Relaxed point defects in WF6 (Pnma)

Each is one defect in a periodic cell, named by the atoms that it adds and removes. Nearby atoms may have rearranged, and its site needn't be the most stable one. Unless it was free, the lattice is the bulk crystal's, which may come from another functional.

One W vacancy (F96W15), relaxed in r2SCAN+rVV10:
111
Lattice="9.2094 -8.42 0 -18.4188 0 0 -9.2094 16.8399 -9.7606" pbc="T T T"
F -15.869 10.604 -9.608
F -20.564 13.399 -9.442
F -11.431 13.413 -9.356
F -20.614 16.016 -9.366
F -11.328 16.036 -9.447
F -20.779 10.505 -9.278
W -8.004 10.492 -9.303
F -11.538 10.502 -9.199
F -18.468 14.693 -8.68
F -9.269 14.704 -8.656
F -13.684 9.226 -8.491
F -9.051 9.195 -8.527
F -4.458 9.2 -8.496
F -22.888 11.801 -8.504
F -13.644 11.837 -8.477
F -9.052 11.787 -8.524
F -13.86 6.292 -8.378
F -4.681 6.29 -8.372
F -18.184 10.839 -8.264
F -17.857 9.493 -8.076
W -21.813 10.507 -7.759
F -6.908 10.494 -7.824
F -16.004 4.997 -7.655
F -15.998 7.595 -7.672
W -12.626 10.513 -7.713
F -6.81 4.986 -7.603
F -6.811 7.586 -7.646
F -20.735 9.218 -7.016
F -20.755 11.817 -7.023
W -14.952 6.299 -6.9
W -5.752 6.296 -6.879
F -11.592 9.207 -6.94
F -11.566 11.794 -6.932
F -11.429 6.291 -6.777
F -2.225 6.324 -6.781
F -22.868 10.504 -6.253
F -13.743 10.517 -6.253
F -13.899 5.005 -6.125
F -4.687 5.01 -6.108
F -0.099 5.027 -6.059
F -13.906 7.602 -6.131
F -9.298 7.582 -6.05
F -4.695 7.602 -6.127
F 0.145 2.086 -5.992
F -9.303 4.987 -6.049
F -18.51 7.619 -6.046
F -9.255 2.119 -5.735
F -16.034 6.307 -5.409
F -6.817 6.315 -5.375
W -19.569 6.321 -5.285
W -10.353 6.288 -5.282
F -7.041 0.819 -5.207
F 2.261 0.792 -5.208
F -16.142 3.385 -5.236
F -7.03 3.384 -5.18
W 1.197 2.103 -4.484
F -11.406 4.985 -4.527
F -2.209 5.028 -4.526
F -20.619 7.626 -4.531
F -11.406 7.585 -4.52
W -8.053 2.098 -4.358
F -2.376 2.115 -4.364
F -11.548 2.087 -4.343
F -18.29 3.425 -3.783
F -18.488 6.32 -3.8
F -9.27 6.283 -3.798
F 0.111 0.819 -3.74
F -4.538 3.388 -3.653
F -13.686 0.8 -3.598
F -9.053 0.778 -3.558
F -4.505 0.802 -3.644
F -13.673 3.391 -3.61
F -4.65 -2.098 -3.523
F 4.542 -2.095 -3.486
F -9.047 3.408 -3.535
F -16.196 2.112 -2.959
F -6.919 2.083 -2.906
W -3.463 2.111 -2.879
F -6.764 -3.423 -2.791
F 2.4 -3.393 -2.756
F -6.796 -0.823 -2.766
W -12.617 2.093 -2.846
F 2.409 -0.793 -2.74
F -11.567 0.789 -2.091
F -2.395 0.823 -2.123
F -11.554 3.389 -2.094
F -2.445 3.446 -2.138
W -5.721 -2.116 -2.032
W 3.463 -2.102 -2
F -2.209 -2.17 -1.881
F -11.434 -2.067 -1.885
F -4.529 2.096 -1.383
F -4.645 -3.403 -1.276
F -4.684 -0.813 -1.255
F -13.676 2.106 -1.349
F -9.237 -5.713 -1.175
F 4.523 -3.401 -1.246
F -9.265 -3.325 -1.237
F -0.002 -0.997 -1.221
F -13.912 -0.801 -1.222
F -0.117 -3.543 -1.098
F -9.297 -0.761 -1.125
F 0.108 -6.353 -1.015
F -18.312 1.321 -1.026
F -6.793 -2.163 -0.531
F 2.399 -2.117 -0.496
W -1.13 -2.184 -0.389
W -10.342 -2.089 -0.403
F 2.252 -7.647 -0.311
F 2.245 -5.045 -0.315
F -6.814 -4.901 -0.226
